Relaxed point defects in InSbZnTe (Pmn21)

Each is one defect in a periodic cell, named by the atoms that it adds and removes. Nearby atoms may have rearranged, and its site needn't be the most stable one. Unless it was free, the lattice is the bulk crystal's, which may come from another functional.

One interstitial H atom (HIn8Sb8Te8Zn8), relaxed in r2SCAN+rVV10 with the lattice free:
33
Lattice="0 9.0156 -6.3004 8.9992 0.012 6.3176 8.9992 -0.012 -6.3175" pbc="T T T"
Te 9.001 5.459 -7.946
In 4.356 7.87 -6.401
In 9.143 7.87 -6.401
Zn 9.027 3.372 -6.269
In 13.515 7.892 -6.287
Sb 6.749 8.084 -4.914
Te 6.749 3.428 -4.799
Te 11.256 3.465 -4.78
Sb 2.227 7.704 -4.616
Sb 11.272 7.704 -4.616
Sb 15.749 7.715 -4.622
H 6.749 6.75 -3.757
In 11.25 1.082 -3.172
In 6.749 1.049 -3.138
Zn 2.239 5.548 -3.131
Zn 11.26 5.548 -3.131
Zn 15.749 5.589 -3.114
Zn 6.749 5.193 -2.866
Te 4.46 5.49 -1.582
Te 9.039 5.49 -1.582
Te 13.497 5.471 -1.628
Sb 4.487 1.283 -1.507
Sb 9.012 1.283 -1.507
Sb 13.47 1.262 -1.478
Zn 13.471 3.384 0.049
In 8.983 7.904 0.03
Zn 4.494 3.375 0.064
Zn 9.005 3.375 0.064
Te 6.749 3.517 1.536
Te 11.243 3.477 1.537
In 11.248 1.094 3.145
In 6.749 1.216 3.239
Sb 9.028 1.274 4.839
